Relaxed structures: P42/mnm MgH2(110) on P63/mmc MoTe2(0001)

4 cells of MgH2(110) on 7 of MoTe2(0001), with [001] along [1-100]; the film is strained by +2.8% and −1.8% in the plane and −0.8% along its normal. The learned potential PET-MAD placed the film on the substrate, for up to three pairs of terminations. DFT then relaxed up to 6 Å on each side of the interface, with the rest of the substrate held and the rest of the film rigid, and the same atoms of each slab alone.

The interface (96 H, 48 Mg, 28 Mo and 56 Te atoms), relaxed in r2SCAN+rVV10:
228
Lattice="0 6.1415 0 -12.4104 -3.0708 0 0 0 60.48" pbc="T T F"
Te -10.642 -2.047 7.523
Te -8.87 1.024 7.523
Te -5.324 1.024 7.523
Te -1.778 1.024 7.523
Te -7.097 4.094 7.523
Te -3.551 4.094 7.523
Te -0.005 4.094 7.523
Mo -8.872 -1.023 9.312
Mo -5.326 -1.023 9.312
Mo -10.644 2.048 9.312
Mo -7.099 2.048 9.312
Mo -3.553 2.048 9.312
Mo -0.007 2.048 9.312
Mo -1.78 5.119 9.312
Te -10.643 -2.047 11.106
Te -8.87 1.023 11.106
Te -5.325 1.024 11.106
Te -1.779 1.024 11.106
Te -7.098 4.094 11.106
Te -3.552 4.094 11.106
Te -0.006 4.094 11.106
Te -8.865 -1.024 14.584
Te -5.319 -1.024 14.584
Te -10.637 2.047 14.584
Te -7.092 2.047 14.584
Te -3.546 2.047 14.584
Te 0 2.047 14.584
Te -1.773 5.118 14.584
Mo -10.637 -2.047 16.379
Mo -8.865 1.024 16.379
Mo -5.319 1.024 16.379
Mo -1.773 1.024 16.379
Mo -7.092 4.094 16.379
Mo -3.546 4.094 16.379
Mo 0 4.094 16.379
Te -8.865 -1.024 18.175
Te -5.319 -1.024 18.175
Te -10.637 2.047 18.175
Te -7.092 2.047 18.175
Te -3.546 2.047 18.175
Te 0 2.047 18.175
Te -1.773 5.118 18.175
Te -10.637 -2.047 21.704
Te -8.865 1.024 21.704
Te -5.319 1.024 21.704
Te -1.773 1.024 21.704
Te -7.092 4.094 21.704
Te -3.546 4.094 21.704
Te 0 4.094 21.704
Mo -8.865 -1.024 23.499
Mo -5.319 -1.024 23.499
Mo -10.637 2.047 23.499
Mo -7.092 2.047 23.499
Mo -3.546 2.047 23.499
Mo 0 2.047 23.499
Mo -1.773 5.118 23.499
Te -10.637 -2.047 25.294
Te -8.865 1.024 25.294
Te -5.319 1.024 25.294
Te -1.773 1.024 25.294
Te -7.092 4.094 25.294
Te -3.546 4.094 25.294
Te 0 4.094 25.294
Te -8.865 -1.064 28.741
Te -5.317 -1.072 28.734
Te -10.631 2.002 28.727
Te -7.089 2.007 28.731
Te -3.546 2.008 28.731
Te -0.003 2.001 28.727
Te -1.769 5.078 28.74
Mo -10.65 -2.1 30.519
Mo -12.395 0.971 30.518
Mo -8.86 0.993 30.53
Mo -5.318 0.975 30.516
Mo -1.774 0.993 30.529
Mo -7.088 4.047 30.53
Mo -3.545 4.049 30.53
Te -12.408 -1.071 32.33
Te -8.877 -1.065 32.285
Te -5.317 -1.068 32.331
Te -10.638 2 32.33
Te -7.076 2 32.319
Te -3.559 2.001 32.316
Te -1.756 5.077 32.286
H -8.433 0.457 34.799
H -2.257 0.453 34.798
H -8.442 3.476 34.795
H -2.249 3.479 34.796
H -10.395 -1.113 35.818
H -0.304 5.028 35.826
Mg -8.45 -1.107 35.861
H -6.516 -1.114 35.906
Mg -8.451 1.963 35.903
H -6.515 1.957 35.925
H -4.185 1.956 35.905
Mg -2.246 1.963 35.9
H -4.181 5.028 35.909
Mg -2.248 5.034 35.865
H -10.382 1.957 35.971
H -0.316 1.957 35.977
Mg -11.555 -2.65 36.095
Mg -11.553 0.421 36.096
Mg -5.35 0.419 36.102
Mg -5.349 3.493 36.099
H -8.458 0.405 37.237
H -2.242 0.407 37.237
H -8.455 3.509 37.236
H -2.246 3.506 37.236
H -11.552 -2.653 37.955
H -11.553 0.418 37.956
H -5.347 0.417 37.959
H -5.347 3.49 37.958
Mg -8.452 0.415 39.138
Mg -2.246 0.415 39.138
Mg -8.452 3.491 39.138
Mg -2.246 3.49 39.138
Mg -11.556 -1.118 39.207
H -9.668 -1.118 39.182
H -7.237 -1.118 39.182
Mg -5.348 -1.118 39.209
Mg -11.55 1.952 39.207
H -9.663 1.953 39.172
H -7.238 1.953 39.169
Mg -5.348 1.953 39.207
H -3.459 1.953 39.17
H -1.033 1.953 39.174
H -3.46 5.024 39.181
H -1.029 5.023 39.181
H -11.553 -2.653 40.39
H -11.553 0.417 40.39
H -5.348 0.417 40.39
H -5.348 3.488 40.39
H -8.454 0.419 41.087
H -2.249 0.419 41.087
H -8.454 3.489 41.087
H -2.249 3.489 41.087
Mg -11.556 -2.652 42.306
H -10.349 -1.123 42.3
Mg -8.452 -1.114 42.307
H -6.556 -1.111 42.311
Mg -11.556 0.419 42.306
Mg -5.35 0.419 42.306
H -10.349 1.948 42.3
H -4.144 1.948 42.3
Mg -8.452 1.957 42.307
H -6.556 1.96 42.311
Mg -2.247 1.957 42.307
H -0.351 1.96 42.311
Mg -5.35 3.49 42.306
H -4.144 5.019 42.3
Mg -2.247 5.027 42.307
H -0.351 5.031 42.311
H -8.451 0.417 43.525
H -2.246 0.417 43.525
H -8.451 3.488 43.525
H -2.246 3.488 43.525
H -11.557 -2.652 44.222
H -11.557 0.419 44.222
H -5.351 0.419 44.222
H -5.351 3.489 44.222
Mg -11.555 -1.114 45.442
H -9.658 -1.111 45.446
H -7.246 -1.123 45.435
Mg -5.349 -1.114 45.442
Mg -8.453 0.419 45.441
Mg -2.248 0.419 45.441
H -7.246 1.948 45.435
H -1.041 1.948 45.435
Mg -11.555 1.957 45.442
H -9.658 1.96 45.446
Mg -5.349 1.957 45.442
H -3.453 1.96 45.446
Mg -8.453 3.49 45.441
Mg -2.248 3.49 45.441
H -3.453 5.031 45.446
H -1.041 5.019 45.435
H -11.553 -2.653 46.66
H -11.553 0.417 46.66
H -5.348 0.417 46.66
H -5.348 3.488 46.66
H -8.454 0.419 47.357
H -2.249 0.419 47.357
H -8.454 3.489 47.357
H -2.249 3.489 47.357
H -10.341 -1.119 48.532
Mg -8.455 -1.116 48.514
H -6.568 -1.118 48.53
H -10.341 1.952 48.532
Mg -8.455 1.955 48.514
H -6.568 1.953 48.53
H -4.136 1.952 48.532
Mg -2.249 1.954 48.514
H -0.363 1.953 48.53
H -4.136 5.023 48.532
Mg -2.249 5.025 48.514
H -0.363 5.023 48.53
Mg -11.557 -2.653 48.623
Mg -11.557 0.418 48.623
Mg -5.352 0.418 48.623
Mg -5.352 3.489 48.623
H -8.448 0.416 49.735
H -2.243 0.416 49.735
H -8.448 3.487 49.735
H -2.243 3.487 49.735
H -11.565 -2.658 50.529
H -11.565 0.413 50.529
H -5.359 0.413 50.529
H -5.359 3.484 50.529
Mg -8.458 0.419 51.576
Mg -2.253 0.419 51.576
Mg -8.458 3.49 51.576
Mg -2.253 3.49 51.576
H -9.623 -1.116 51.788
H -7.294 -1.117 51.797
H -9.623 1.955 51.788
H -7.294 1.953 51.797
H -3.418 1.955 51.788
H -1.089 1.953 51.797
H -3.418 5.026 51.788
H -1.089 5.024 51.797
Mg -11.56 -1.117 51.948
Mg -5.355 -1.117 51.948
Mg -11.56 1.954 51.948
Mg -5.355 1.954 51.948
H -11.558 -2.653 53.032
H -11.558 0.418 53.032
H -5.353 0.418 53.032
H -5.353 3.489 53.032

The strained slab of P42/mnm MgH2(110) alone (96 H and 48 Mg atoms), relaxed in r2SCAN+rVV10:
144
Lattice="0 6.1415 0 -12.4104 -3.0708 0 0 0 32" pbc="T T F"
H -8.401 0.408 6.842
H -2.195 0.407 6.843
H -8.404 3.479 6.841
H -2.196 3.477 6.843
Mg -8.453 -1.127 7.924
Mg -8.453 1.944 7.923
Mg -2.247 1.942 7.925
Mg -2.247 5.013 7.924
H -10.404 -1.127 7.987
H -10.404 1.943 7.987
H -4.198 1.943 7.994
H -4.198 5.014 7.994
H -6.52 -1.128 8.099
H -6.52 1.944 8.1
H -0.314 1.943 8.094
H -0.314 5.014 8.093
Mg -11.562 -2.663 8.285
Mg -11.563 0.408 8.285
Mg -5.358 0.408 8.287
Mg -5.357 3.479 8.287
H -8.482 0.408 9.329
H -2.281 0.408 9.33
H -8.482 3.479 9.329
H -2.282 3.479 9.33
H -11.531 -2.662 10.123
H -11.531 0.409 10.122
H -5.327 0.409 10.124
H -5.327 3.48 10.124
Mg -8.455 0.409 11.244
Mg -2.25 0.41 11.244
Mg -8.455 3.48 11.244
Mg -2.25 3.48 11.244
H -9.664 -1.126 11.316
H -7.235 -1.126 11.291
H -9.665 1.945 11.316
H -7.235 1.945 11.29
H -3.459 1.945 11.315
H -1.03 1.945 11.293
H -3.459 5.016 11.315
H -1.03 5.016 11.294
Mg -11.552 -1.126 11.36
Mg -5.347 -1.126 11.361
Mg -11.552 1.945 11.36
Mg -5.347 1.945 11.361
H -11.55 -2.661 12.515
H -11.55 0.409 12.515
H -5.345 0.41 12.515
H -5.345 3.48 12.515
H -8.451 0.411 13.212
H -2.246 0.411 13.212
H -8.451 3.482 13.212
H -2.246 3.482 13.212
Mg -11.553 -2.66 14.431
H -10.346 -1.131 14.426
Mg -8.449 -1.122 14.433
H -6.553 -1.118 14.436
Mg -11.553 0.411 14.431
Mg -5.347 0.411 14.431
H -10.346 1.94 14.426
Mg -8.449 1.949 14.433
H -4.141 1.94 14.426
Mg -2.244 1.949 14.433
H -6.553 1.952 14.436
H -0.347 1.952 14.436
Mg -5.347 3.482 14.431
H -4.141 5.011 14.426
Mg -2.244 5.02 14.433
H -0.347 5.023 14.436
H -8.448 0.409 15.65
H -2.243 0.41 15.65
H -8.448 3.48 15.65
H -2.243 3.48 15.65
H -11.554 -2.66 16.347
H -11.554 0.411 16.347
H -5.348 0.411 16.347
H -5.348 3.482 16.347
Mg -11.552 -1.122 17.568
H -9.655 -1.118 17.571
H -7.243 -1.131 17.561
Mg -5.346 -1.122 17.568
Mg -8.45 0.411 17.567
Mg -2.245 0.411 17.567
Mg -11.552 1.949 17.568
H -7.243 1.94 17.561
Mg -5.346 1.949 17.568
H -1.038 1.94 17.561
H -9.655 1.952 17.571
H -3.45 1.952 17.571
Mg -8.45 3.482 17.567
Mg -2.245 3.482 17.567
H -3.45 5.023 17.571
H -1.038 5.011 17.561
H -11.55 -2.661 18.785
H -11.55 0.409 18.785
H -5.345 0.41 18.785
H -5.345 3.48 18.785
H -8.451 0.411 19.482
H -2.246 0.411 19.482
H -8.451 3.482 19.482
H -2.246 3.482 19.482
Mg -8.452 -1.124 20.64
Mg -8.452 1.947 20.64
Mg -2.246 1.947 20.64
Mg -2.246 5.018 20.64
Mg -11.554 -2.661 20.748
H -10.338 -1.127 20.657
H -6.565 -1.126 20.656
Mg -11.554 0.41 20.748
Mg -5.349 0.41 20.748
H -10.338 1.944 20.657
H -6.565 1.945 20.656
H -4.133 1.944 20.657
H -0.36 1.945 20.656
Mg -5.349 3.481 20.748
H -4.133 5.015 20.657
H -0.36 5.016 20.656
H -8.445 0.408 21.86
H -2.24 0.408 21.86
H -8.445 3.479 21.86
H -2.24 3.479 21.86
H -11.562 -2.666 22.655
H -11.562 0.405 22.655
H -5.356 0.405 22.655
H -5.356 3.476 22.655
Mg -8.455 0.412 23.702
Mg -2.249 0.412 23.702
Mg -8.455 3.482 23.702
Mg -2.249 3.482 23.702
H -9.62 -1.124 23.914
H -7.291 -1.125 23.923
H -9.62 1.947 23.914
H -7.291 1.945 23.923
H -3.414 1.947 23.914
H -1.086 1.946 23.923
H -3.414 5.018 23.914
H -1.086 5.016 23.923
Mg -11.557 -1.125 24.074
Mg -5.351 -1.125 24.074
Mg -11.557 1.946 24.074
Mg -5.351 1.946 24.074
H -11.555 -2.661 25.158
H -11.555 0.41 25.158
H -5.35 0.41 25.158
H -5.35 3.481 25.158
